Relaxed structures from a DFT study of these cases:
- tetrakis(ethylmethylamido)hafnium adsorbed on a full inhibitor layer of acetic acid (bound by AcOH → C2H3O2* + ½ H2; 7.4 per nm²) on bare W(110)
- the reaction Hf(NEtMe)4 → C12H31HfN4* + H* (by C-H scission; Hf(NEtMe)4 = tetrakis(ethylmethylamido)hafnium) at a full inhibitor layer of acetic acid (bound by AcOH → C2H3O2* + ½ H2; 7.4 per nm²) on bare W(110)
- the reaction Hf(NEtMe)4 → Hf(NEtMe)3* + NEtMe* (Hf(NEtMe)4 = tetrakis(ethylmethylamido)hafnium) at a full inhibitor layer of acetic acid (bound by AcOH → C2H3O2* + ½ H2; 7.4 per nm²) on bare W(110)
- the reaction [C2H3O2]* + Hf(NEtMe)4 → NEtMe* + [C2H3O2]Hf(NEtMe)3* (Hf(NEtMe)4 = tetrakis(ethylmethylamido)hafnium) at a full inhibitor layer of acetic acid (bound by AcOH → C2H3O2* + ½ H2; 7.4 per nm²) on bare W(110)
- tetrakis(ethylmethylamido)hafnium adsorbed on a full inhibitor layer of acetic acid (bound by AcOH → C2H3O2* + ½ H2; 7.4 per nm²), less one molecule per cell, on bare W(110)
- the reaction Hf(NEtMe)4 → C12H31HfN4* + H* (by C-H scission; Hf(NEtMe)4 = tetrakis(ethylmethylamido)hafnium) at a full inhibitor layer of acetic acid (bound by AcOH → C2H3O2* + ½ H2; 7.4 per nm²), less one molecule per cell, on bare W(110)
- the reaction [C2H3O2]* + Hf(NEtMe)4 → NEtMe* + [C2H3O2]Hf(NEtMe)3* (Hf(NEtMe)4 = tetrakis(ethylmethylamido)hafnium) at a full inhibitor layer of acetic acid (bound by AcOH → C2H3O2* + ½ H2; 7.4 per nm²), less one molecule per cell, on bare W(110)
- the reaction Hf(NEtMe)4 → Hf(NEtMe)3* + NEtMe* (Hf(NEtMe)4 = tetrakis(ethylmethylamido)hafnium) at a full inhibitor layer of acetic acid (bound by AcOH → C2H3O2* + ½ H2; 7.4 per nm²), less one molecule per cell, on bare W(110)

They can include metastable forms and reference structures, such as a clean host or a free molecule. Learned potentials proposed many of the starting structures, and made any amorphous part.

A slab (C34H65HfN4O22W84), relaxed in r2SCAN+rVV10 with the first 42 atoms held:
210
Lattice="12.9382 0 0 -5.9863 11.47 0 0 0 32.5" pbc="T T F"
W 3.862 0.273 6
W 11.586 0.819 6
W 6.373 1.365 6
W 1.159 1.912 6
W 8.883 2.458 6
W 3.669 3.004 6
W -1.545 3.55 6
W 6.179 4.096 6
W 0.965 4.643 6
W 8.69 5.189 6
W 3.476 5.735 6
W -1.738 6.281 6
W 5.986 6.827 6
W 0.772 7.374 6
W 8.497 7.92 6
W 3.283 8.466 6
W -1.931 9.012 6
W 5.793 9.558 6
W 0.579 10.104 6
W -4.635 10.651 6
W 3.09 11.197 6
W 0 0 8.235
W 7.724 0.546 8.235
W 2.51 1.092 8.235
W 10.235 1.639 8.235
W 5.021 2.185 8.235
W -0.193 2.731 8.235
W 7.531 3.277 8.235
W 2.317 3.823 8.235
W 10.042 4.37 8.235
W 4.828 4.916 8.235
W -0.386 5.462 8.235
W 7.338 6.008 8.235
W 2.124 6.554 8.235
W -3.09 7.101 8.235
W 4.635 7.647 8.235
W -0.579 8.193 8.235
W 7.145 8.739 8.235
W 1.931 9.285 8.235
W -3.283 9.832 8.235
W 4.441 10.378 8.235
W -0.772 10.924 8.235
W -1.928 9.011 10.448
W 3.856 0.275 10.464
W 11.586 0.814 10.457
W 6.37 1.365 10.48
W 1.159 1.917 10.459
W 8.881 2.456 10.459
W 3.673 3.014 10.47
W -1.553 3.552 10.45
W 6.171 4.092 10.478
W 0.974 4.64 10.464
W 8.68 5.191 10.458
W 3.483 5.731 10.472
W -1.728 6.285 10.455
W 5.976 6.824 10.474
W 0.777 7.37 10.477
W 8.5 7.92 10.455
W 3.282 8.463 10.467
W 5.795 9.564 10.472
W 0.578 10.105 10.459
W -4.628 10.652 10.459
W 3.089 11.195 10.454
W -0.213 2.734 12.632
W 10.038 4.367 12.639
W -0.757 10.89 12.648
W -0.014 0.024 12.658
W 7.727 0.523 12.678
W 2.528 1.082 12.667
W 10.195 1.659 12.663
W 5.024 2.182 12.692
W 7.513 3.267 12.672
W 2.294 3.833 12.692
W -0.398 5.474 12.656
W 7.36 5.979 12.66
W 2.141 6.544 12.683
W -3.095 7.12 12.652
W 4.666 7.655 12.675
W -0.582 8.185 12.681
W 7.155 8.762 12.65
W 1.969 9.259 12.66
W -3.291 9.828 12.678
W 4.441 10.404 12.675
W 4.812 4.928 12.786
O 12.714 0.015 14.726
O 2.529 0.827 14.743
O 10.153 1.944 14.741
O -0.119 2.845 14.703
O 7.336 3.116 14.742
O 1.951 3.646 14.739
O 9.982 4.163 14.712
O -0.432 5.681 14.726
O 7.651 6.067 14.706
O -3.265 6.982 14.709
O 6.971 8.691 14.714
O 2.052 9.021 14.73
O -3.272 10.074 14.737
O 4.652 10.676 14.746
O -0.557 10.896 14.709
O 7.499 0.251 14.758
O 5.287 2.243 14.776
O 4.828 4.993 14.758
O 2.249 6.804 14.774
O -0.621 7.902 14.76
O 4.91 7.858 14.763
C 10.013 3.057 15.325
C 0.91 3.237 15.326
C 8.657 6.523 15.316
C -0.588 6.778 15.34
C 2.264 7.936 15.346
C 5.935 8.318 15.347
C -3.342 11.184 15.338
C 0.515 11.177 15.319
C 5.646 11.209 15.325
C 6.335 2.649 15.364
C 4.859 5.058 16.059
H 3.574 3.391 16.394
H 2.82 4.957 16.553
O 5.747 5.606 16.697
C 11.531 0.111 16.767
H 11.716 1.18 16.842
C 9.859 3.099 16.813
C 0.86 3.194 16.823
C 3.726 4.397 16.779
C 8.676 6.557 16.808
C -0.72 6.706 16.828
C 2.565 8.009 16.81
C 5.941 8.471 16.834
H 0.332 9.738 16.832
C 0.58 10.798 16.762
C -3.307 11.19 16.831
C 6.433 2.557 16.856
H 2.99 8.985 17.033
H 7.263 1.898 17.112
H -0.098 2.801 17.148
H 9.028 3.757 17.062
H -1.413 5.907 17.082
H 3.26 7.22 17.087
H 8.874 7.582 17.13
H 5.091 9.074 17.146
H 4.554 11.352 17.15
H 3.3 0.544 17.186
H 9.679 2.106 17.217
H 1.662 2.563 17.207
H 0.998 4.191 17.239
H 9.501 5.944 17.168
H 7.735 6.197 17.209
H -1.068 7.652 17.239
H 6.867 8.944 17.151
H -2.937 10.24 17.21
H 1.573 10.98 17.161
H -4.323 11.354 17.201
H 5.511 2.173 17.283
H 6.641 3.545 17.267
H 10.763 3.514 17.267
H 0.244 6.442 17.268
H 5.845 7.49 17.291
H -0.165 11.348 17.339
H 1.656 7.9 17.404
H 6.297 11.069 17.365
H 3.926 4.399 17.85
H 8.954 0.345 18.699
H 0.478 0.828 18.914
H -5.055 9.96 19.021
H 3.67 10.245 19.117
H 4.445 7.064 19.183
H 1.959 10.541 19.414
H 11.153 1.714 19.46
C 2.951 11.01 19.454
H 2.994 6.171 19.669
H -0.523 2.906 19.817
C 0.139 0.859 19.961
C 3.903 6.654 20.038
C -0.927 1.932 20.099
C 7.651 10.012 20.095
H 6.613 0.768 20.285
H 8.756 2.034 20.448
H 7.316 9.019 20.4
N 6.64 11.015 20.377
H 1.031 1.15 20.546
H 4.526 5.879 20.487
H 2.823 8.432 20.59
H -4.341 10.229 20.616
N 9.293 0.032 20.766
C 3.555 7.752 21.04
H 11.649 2.011 21.13
C 8.556 1.214 21.162
C 7.046 1.012 21.257
N 4.693 8.536 21.486
Hf 4.963 10.558 21.467
H 6.561 1.925 21.61
H 6.2 7.032 21.64
H 6.805 0.201 21.949
H 3.054 7.294 21.911
H 8.944 1.543 22.131
C 5.656 7.765 22.25
H 6.406 8.427 22.7
H 0.198 0.772 22.809
H 5.173 7.217 23.075
N 5.356 11.282 23.341
H 2.671 10.723 23.461
C 12.507 0.604 23.685
H 3.543 9.231 23.837
H -0.715 1.586 24.094
C 3.29 10.225 24.214
H 0.187 0.107 24.448
C 4.539 11.035 24.517
H 10.232 0.529 24.967
H 2.685 10.102 25.113
H 5.133 10.515 25.287

A slab (C34H65HfN4O22W84), relaxed in r2SCAN+rVV10 with the first 42 atoms held:
210
Lattice="12.9382 0 0 -5.9863 11.47 0 0 0 32.5" pbc="T T F"
W 3.862 0.273 6
W 11.586 0.819 6
W 6.373 1.365 6
W 1.159 1.912 6
W 8.883 2.458 6
W 3.669 3.004 6
W -1.545 3.55 6
W 6.179 4.096 6
W 0.965 4.643 6
W 8.69 5.189 6
W 3.476 5.735 6
W -1.738 6.281 6
W 5.986 6.827 6
W 0.772 7.374 6
W 8.497 7.92 6
W 3.283 8.466 6
W -1.931 9.012 6
W 5.793 9.558 6
W 0.579 10.104 6
W -4.635 10.651 6
W 3.09 11.197 6
W 0 0 8.235
W 7.724 0.546 8.235
W 2.51 1.092 8.235
W 10.235 1.639 8.235
W 5.021 2.185 8.235
W -0.193 2.731 8.235
W 7.531 3.277 8.235
W 2.317 3.823 8.235
W 10.042 4.37 8.235
W 4.828 4.916 8.235
W -0.386 5.462 8.235
W 7.338 6.008 8.235
W 2.124 6.554 8.235
W -3.09 7.101 8.235
W 4.635 7.647 8.235
W -0.579 8.193 8.235
W 7.145 8.739 8.235
W 1.931 9.285 8.235
W -3.283 9.832 8.235
W 4.441 10.378 8.235
W -0.772 10.924 8.235
W -1.554 3.552 10.45
W -1.929 9.012 10.448
W 3.856 0.275 10.466
W 11.586 0.814 10.456
W 6.37 1.364 10.482
W 1.159 1.918 10.459
W 8.881 2.455 10.458
W 3.673 3.013 10.47
W 6.171 4.092 10.478
W 0.973 4.64 10.463
W 8.68 5.192 10.457
W 3.483 5.73 10.47
W -1.729 6.286 10.455
W 5.977 6.823 10.474
W 0.776 7.371 10.476
W 8.5 7.92 10.455
W 3.281 8.463 10.467
W 5.797 9.563 10.473
W 0.578 10.106 10.461
W -4.628 10.652 10.459
W 3.089 11.195 10.454
W -0.215 2.735 12.631
W 10.037 4.369 12.638
W -0.012 0.025 12.657
W 7.729 0.521 12.679
W 2.528 1.083 12.669
W 10.194 1.66 12.663
W 5.025 2.179 12.691
W 7.515 3.269 12.67
W 2.295 3.835 12.689
W -0.401 5.474 12.654
W 7.36 5.981 12.658
W 2.141 6.542 12.679
W -3.096 7.121 12.653
W 4.664 7.653 12.671
W -0.582 8.186 12.679
W 7.154 8.763 12.654
W 1.971 9.258 12.661
W -3.292 9.827 12.678
W 4.442 10.405 12.675
W -0.754 10.888 12.655
W 4.813 4.927 12.785
O 12.717 0.02 14.725
O 2.528 0.827 14.749
O 10.148 1.949 14.74
O -0.122 2.851 14.7
O 7.338 3.118 14.739
O 1.944 3.66 14.734
O 9.979 4.168 14.71
O -0.437 5.684 14.725
O 7.645 6.069 14.706
O -3.271 6.985 14.708
O 6.96 8.692 14.722
O 2.053 9.01 14.73
O -3.274 10.074 14.736
O 4.653 10.685 14.748
O -0.542 10.891 14.72
O 7.513 0.251 14.762
O 5.292 2.239 14.773
O 4.84 4.996 14.76
O 2.244 6.792 14.765
O -0.625 7.904 14.757
O 4.898 7.861 14.753
C 10.006 3.062 15.324
C 0.902 3.254 15.322
C 8.648 6.533 15.314
C -0.599 6.78 15.338
C 2.258 7.921 15.342
C 5.916 8.326 15.345
C -3.349 11.181 15.34
C 0.531 11.18 15.329
C 5.646 11.223 15.323
C 6.339 2.648 15.361
C 4.858 5.043 16.06
H 3.588 3.344 16.32
H 2.842 4.898 16.604
O 5.71 5.634 16.714
C 11.527 0.15 16.759
H 11.722 1.218 16.812
C 9.848 3.109 16.811
C 0.846 3.233 16.818
C 3.752 4.323 16.764
C 8.65 6.588 16.805
C -0.758 6.711 16.823
C 2.546 7.977 16.808
C 5.883 8.503 16.828
C 0.596 10.812 16.778
C -3.329 11.167 16.835
C 6.435 2.559 16.853
H 0.394 9.743 16.851
H 7.276 1.916 17.112
H -0.108 2.832 17.144
H 9.011 3.762 17.051
H -1.488 5.94 17.06
H 3.267 7.207 17.072
H 8.896 7.606 17.117
H 2.933 8.961 17.061
H 5.057 9.161 17.087
H 4.545 11.41 17.141
H 3.132 0.6 17.22
H 9.675 2.119 17.223
H 1.654 2.619 17.216
H 0.968 4.239 17.219
H 9.43 5.933 17.191
H 7.684 6.281 17.19
H -1.078 7.668 17.229
H 6.82 8.929 17.18
H -2.813 10.277 17.193
H 1.573 11.037 17.198
H -4.361 11.143 17.197
H 5.519 2.158 17.278
H 10.747 3.536 17.263
H 6.625 3.55 17.265
H 0.185 6.407 17.282
H 5.704 7.543 17.301
H -0.184 11.332 17.336
H 1.638 7.816 17.391
H 6.288 11.116 17.373
H 3.976 4.258 17.828
H 0.676 1.061 18.893
H 4.031 9.949 18.995
H 6.586 6.706 19.142
H 3.065 11.419 19.141
H 4.501 6.164 19.198
H 11.126 1.274 19.317
H -0.957 2.816 19.472
H 3.411 7.517 19.507
H 7.716 7.977 19.588
H 2.376 9.854 19.614
C 3.297 10.46 19.631
H -3.997 10.426 19.7
C 0.262 1.091 19.914
C 11.87 1.818 19.902
C 3.924 6.674 19.972
C 6.962 7.294 19.987
H 3.17 5.977 20.347
H 0.987 1.675 20.508
N -5.827 11.226 20.456
C -4.521 10.617 20.649
H 7.845 1.141 20.675
H 7.466 6.595 20.672
N 5.913 8.031 20.662
H 11.478 1.925 20.915
N 3.818 10.617 20.973
C 4.82 7.17 21.103
H -4.61 9.646 21.159
Hf 5.73 9.966 21.274
H -3.866 11.242 21.275
C 8.329 1.054 21.65
H 9.164 1.756 21.676
H 5.23 6.311 21.66
H 4.198 7.723 21.824
H 1.954 10.424 21.916
C 2.827 11.1 21.917
H 7.601 1.356 22.405
H 3.261 11.049 22.919
H 12.365 0.589 23.23
N 5.987 9.998 23.29
H 5.991 7.944 23.6
C 6.262 11.254 23.963
C 5.946 8.861 24.195
H 3.8 8.781 24.468
H -5.745 11.204 24.547
H 11.446 0.087 24.649
H 6.845 8.862 24.831
C 4.703 8.818 25.082
H 4.718 7.936 25.725
H 4.638 9.696 25.726

A slab (C32H62HfN4O20W84), relaxed in r2SCAN+rVV10 with the first 42 atoms held:
203
Lattice="12.9382 0 0 -5.9863 11.47 0 0 0 32.5" pbc="T T F"
W 3.862 0.273 6
W 11.586 0.819 6
W 6.373 1.365 6
W 1.159 1.912 6
W 8.883 2.458 6
W 3.669 3.004 6
W -1.545 3.55 6
W 6.179 4.096 6
W 0.965 4.643 6
W 8.69 5.189 6
W 3.476 5.735 6
W -1.738 6.281 6
W 5.986 6.827 6
W 0.772 7.374 6
W 8.497 7.92 6
W 3.283 8.466 6
W -1.931 9.012 6
W 5.793 9.558 6
W 0.579 10.104 6
W -4.635 10.651 6
W 3.09 11.197 6
W 0 0 8.235
W 7.724 0.546 8.235
W 2.51 1.092 8.235
W 10.235 1.639 8.235
W 5.021 2.185 8.235
W -0.193 2.731 8.235
W 7.531 3.277 8.235
W 2.317 3.823 8.235
W 10.042 4.37 8.235
W 4.828 4.916 8.235
W -0.386 5.462 8.235
W 7.338 6.008 8.235
W 2.124 6.554 8.235
W -3.09 7.101 8.235
W 4.635 7.647 8.235
W -0.579 8.193 8.235
W 7.145 8.739 8.235
W 1.931 9.285 8.235
W -3.283 9.832 8.235
W 4.441 10.378 8.235
W -0.772 10.924 8.235
W 3.858 0.273 10.467
W 11.591 0.815 10.47
W 6.376 1.364 10.484
W 1.156 1.919 10.469
W 8.887 2.455 10.466
W 3.67 3.005 10.455
W -1.553 3.548 10.467
W 6.18 4.088 10.466
W 0.967 4.639 10.467
W 8.684 5.189 10.462
W 3.477 5.735 10.467
W -1.737 6.285 10.465
W 5.973 6.812 10.45
W 0.771 7.371 10.48
W 8.495 7.923 10.46
W 3.279 8.466 10.464
W -1.929 9.014 10.455
W 5.799 9.561 10.464
W 0.578 10.108 10.466
W -4.619 10.671 10.456
W 3.093 11.193 10.458
W 7.156 8.748 12.54
W 12.93 0 12.681
W 7.736 0.534 12.688
W 2.527 1.084 12.671
W 10.218 1.643 12.677
W 5.012 2.199 12.681
W -0.18 2.724 12.675
W 7.512 3.29 12.674
W 2.316 3.839 12.686
W 10.036 4.355 12.67
W 4.811 4.933 12.676
W -0.413 5.469 12.664
W 7.347 6.01 12.655
W 2.118 6.552 12.673
W -3.109 7.116 12.663
W 4.681 7.651 12.664
W -0.592 8.191 12.684
W 1.958 9.269 12.665
W -3.294 9.831 12.692
W 4.451 10.366 12.685
W -0.756 10.9 12.662
O 2.52 0.844 14.741
O 7.291 3.224 14.75
O 4.882 5.216 14.745
O -0.454 5.68 14.736
O -3.289 6.963 14.745
O 1.978 9.039 14.736
O -0.557 10.965 14.727
O 7.495 0.335 14.779
O 10.266 1.891 14.753
O 5.226 2.378 14.76
O 0.036 2.87 14.755
O 2.097 3.727 14.751
O 10.016 4.108 14.758
O 7.543 6.24 14.75
O 2.152 6.816 14.772
O 4.808 7.448 14.771
O -0.65 7.902 14.767
O -3.284 10.089 14.773
O 4.631 10.496 14.754
O 6.728 11.261 14.778
C 6.239 2.854 15.349
C 1.067 3.305 15.349
C 8.601 6.6 15.347
C -0.611 6.777 15.346
C 2.121 7.944 15.35
C 0.495 11.305 15.345
C 10.156 3 15.352
C 4.89 6.325 15.352
C 5.664 10.893 15.363
C -3.337 11.212 15.352
C 6.227 2.964 16.84
C 10.162 2.986 16.849
C 1.067 3.294 16.845
C 5.02 6.281 16.843
C 8.589 6.614 16.842
C -0.751 6.706 16.834
C 2.28 8.021 16.837
C 0.491 11.082 16.826
C -3.261 11.255 16.844
C 5.642 10.869 16.86
H 0.127 10.071 17.014
H 6.631 3.93 17.139
H 5.984 5.842 17.09
H -1.572 6.029 17.073
H 3.131 8.668 17.055
H 3.089 0.76 17.168
H 10.778 2.166 17.213
H 1.174 2.261 17.186
H 5.22 2.835 17.232
H 9.138 2.829 17.201
H 0.117 3.673 17.22
H 1.897 3.884 17.232
H 10.52 3.937 17.241
H 8.557 5.586 17.212
H -3.468 7.115 17.23
H 7.697 7.127 17.198
H 5.974 9.884 17.202
H -2.614 10.46 17.213
H 4.626 11.032 17.217
H 12.305 0.149 17.267
H 5.769 0.294 17.301
H 6.882 2.197 17.258
H 4.249 5.63 17.26
H 0.156 6.285 17.271
H 2.434 7.037 17.269
H 4.954 7.275 17.278
H -0.948 7.689 17.256
H 1.399 8.481 17.283
H -4.26 11.098 17.26
H 1.484 11.218 17.251
H 8.112 9.196 18.294
H -2.504 8.752 18.488
H 0.779 0.713 19.247
H 4.276 0.833 19.182
H -0.425 2 19.231
C 8.05 9.153 19.391
H 6.455 1.962 19.509
H 4.024 2.534 19.543
C -2.542 8.78 19.589
H 7.824 8.106 19.656
H 7.203 9.766 19.709
H -0.972 10.265 19.739
H -0.4 8.597 19.807
C 0.281 1.466 19.869
H -2.705 7.732 19.902
C 4.37 1.579 19.977
N -3.657 9.608 20.008
C -1.204 9.267 20.119
H 1.041 2.175 20.204
C 5.839 1.711 20.374
H 11.665 0.205 20.655
H 6.202 0.77 20.795
C 12.494 0.827 21.041
N 3.503 1.191 21.069
H 5.985 2.494 21.12
H -1.199 9.305 21.213
Hf -3.608 11.019 21.496
H 12.014 1.616 21.643
H 2.968 3.17 21.619
N 0.419 0.016 21.876
C 3.33 2.231 22.068
H 4.252 2.46 22.62
H 5.788 10.325 22.671
H 2.584 1.927 22.815
H -3.964 8.441 22.765
C 6.635 10.946 23.003
N -2.849 10.171 23.182
C -3.276 8.828 23.525
H 4.588 0.124 23.6
H 12.206 0.274 23.637
H -2.422 8.134 23.575
H 7.279 10.329 23.632
H -0.987 9.967 24.126
C -1.816 10.692 24.059
H -3.801 8.774 24.488
H 2.881 0.295 25.424
C -2.303 11.026 25.466
H -2.683 10.143 25.981
H -1.489 11.434 26.069

A slab (C32H62HfN4O20W84), relaxed in r2SCAN+rVV10 with the first 42 atoms held:
203
Lattice="12.9382 0 0 -5.9863 11.47 0 0 0 32.5" pbc="T T F"
W 3.862 0.273 6
W 11.586 0.819 6
W 6.373 1.365 6
W 1.159 1.912 6
W 8.883 2.458 6
W 3.669 3.004 6
W -1.545 3.55 6
W 6.179 4.096 6
W 0.965 4.643 6
W 8.69 5.189 6
W 3.476 5.735 6
W -1.738 6.281 6
W 5.986 6.827 6
W 0.772 7.374 6
W 8.497 7.92 6
W 3.283 8.466 6
W -1.931 9.012 6
W 5.793 9.558 6
W 0.579 10.104 6
W -4.635 10.651 6
W 3.09 11.197 6
W 0 0 8.235
W 7.724 0.546 8.235
W 2.51 1.092 8.235
W 10.235 1.639 8.235
W 5.021 2.185 8.235
W -0.193 2.731 8.235
W 7.531 3.277 8.235
W 2.317 3.823 8.235
W 10.042 4.37 8.235
W 4.828 4.916 8.235
W -0.386 5.462 8.235
W 7.338 6.008 8.235
W 2.124 6.554 8.235
W -3.09 7.101 8.235
W 4.635 7.647 8.235
W -0.579 8.193 8.235
W 7.145 8.739 8.235
W 1.931 9.285 8.235
W -3.283 9.832 8.235
W 4.441 10.378 8.235
W -0.772 10.924 8.235
W 3.858 0.273 10.469
W 11.591 0.816 10.468
W 6.375 1.364 10.484
W 1.157 1.919 10.471
W 8.887 2.456 10.466
W 3.67 3.005 10.459
W -1.552 3.548 10.466
W 6.179 4.088 10.467
W 0.967 4.639 10.468
W 8.684 5.19 10.463
W 3.477 5.735 10.469
W -1.736 6.284 10.463
W 5.973 6.812 10.451
W 0.772 7.37 10.479
W 8.495 7.922 10.458
W 3.279 8.465 10.464
W -1.928 9.015 10.454
W 5.798 9.561 10.463
W 0.578 10.109 10.466
W -4.619 10.671 10.454
W 3.092 11.193 10.458
W 7.154 8.748 12.535
W 12.931 0 12.674
W 7.735 0.534 12.686
W 2.529 1.083 12.68
W 10.218 1.645 12.674
W 5.013 2.198 12.686
W -0.182 2.723 12.675
W 7.513 3.292 12.67
W 2.314 3.836 12.69
W 10.037 4.359 12.671
W 4.81 4.935 12.68
W -0.414 5.468 12.663
W 7.346 6.012 12.658
W 2.117 6.552 12.675
W -3.108 7.114 12.657
W 4.678 7.652 12.665
W -0.591 8.191 12.682
W 1.958 9.269 12.666
W -3.294 9.831 12.688
W 4.45 10.366 12.682
W -0.757 10.901 12.664
O 10.244 1.892 14.746
O 7.304 3.225 14.742
O -0.462 5.681 14.734
O -3.291 6.999 14.738
O 1.975 9.038 14.738
O 4.633 10.507 14.749
O -0.555 10.965 14.728
O 7.497 0.34 14.777
O 2.506 0.827 14.757
O 5.237 2.385 14.765
O 0.023 2.869 14.756
O 2.083 3.727 14.756
O 10 4.11 14.761
O 4.886 5.224 14.752
O 7.538 6.283 14.76
O 2.146 6.815 14.774
O 4.799 7.456 14.772
O -0.656 7.903 14.766
O -3.306 10.072 14.764
O 6.73 11.27 14.765
C 6.253 2.863 15.348
C 8.583 6.696 15.345
C -0.631 6.777 15.343
C 0.495 11.312 15.345
C 10.11 2.996 15.35
C 1.045 3.323 15.352
C 4.888 6.335 15.357
C 2.11 7.942 15.352
C 5.664 10.915 15.353
C -3.385 11.188 15.359
C 6.238 3.008 16.836
C 10.077 2.952 16.846
C 1.013 3.387 16.847
C 5.024 6.302 16.849
C -0.809 6.703 16.827
C 8.531 6.896 16.829
C 2.25 8.015 16.841
C 5.634 10.931 16.847
C 0.488 11.105 16.828
C -3.364 11.18 16.854
H -1.62 6.006 17.044
H 0.122 10.097 17.025
H 6.654 3.977 17.105
H 6.012 5.917 17.096
H 7.684 7.542 17.072
H 3.083 8.681 17.075
H 12.346 0.172 17.242
H 2.64 0.723 17.25
H 9.303 2.25 17.163
H 11.034 2.574 17.213
H 5.225 2.908 17.217
H 0.085 3.859 17.17
H 1.869 3.949 17.215
H -3.489 7.356 17.182
H -1.039 7.683 17.239
H 5.888 9.934 17.221
H -2.485 10.632 17.198
H -4.244 10.652 17.231
H 4.628 11.177 17.187
H 5.767 0.326 17.292
H 6.877 2.247 17.287
H 1.039 2.374 17.261
H 9.883 3.937 17.265
H 4.29 5.615 17.272
H 8.374 5.94 17.335
H 0.096 6.309 17.291
H 2.42 7.032 17.27
H 4.911 7.294 17.279
H 1.353 8.452 17.277
H 1.48 11.24 17.253
H 3.402 2.944 18.604
H -2.25 8.855 18.645
H 4.191 1.44 19.047
H 6.834 8.744 19.147
H -3.911 8.911 19.23
C 3.725 2.339 19.466
H 5.328 11.449 19.482
H 5.633 3.357 19.634
C -2.868 8.953 19.551
H -0.6 10.299 19.601
H 5.204 9.196 19.654
H 1.288 3.562 19.805
H -0.73 1.405 19.991
C 6.165 8.817 20.007
N 2.57 1.928 20.241
H -2.676 8.066 20.173
N -2.6 10.2 20.228
C 11.902 0.404 20.303
C 4.77 3.121 20.261
H 6.002 7.813 20.403
C -1.191 10.397 20.528
H 4.37 4.064 20.637
N 7.077 11.077 20.629
C 1.727 3.032 20.664
H -1.043 11.435 20.859
Hf 2.066 0.095 20.968
H 5.117 2.539 21.118
C 6.759 9.729 21.078
H 11.229 0.508 21.169
H 0.896 2.665 21.279
H 2.259 3.772 21.276
H -0.682 8.418 21.276
H 7.683 9.261 21.461
C -0.629 9.46 21.594
H 0.419 9.691 21.799
H 6.068 9.767 21.937
H -1.196 9.564 22.522
H 4.303 0.769 22.785
N 2.297 0.24 23
H 3.106 2.858 23.399
H -5.555 10.925 23.546
C 3.535 0.747 23.567
C -4.658 11.339 24.01
C 3.425 2.148 24.165
H 3.909 0.05 24.336
H 1.006 0.719 24.627
H 4.387 2.477 24.563
H -4.255 10.576 24.696
H 2.701 2.18 24.981
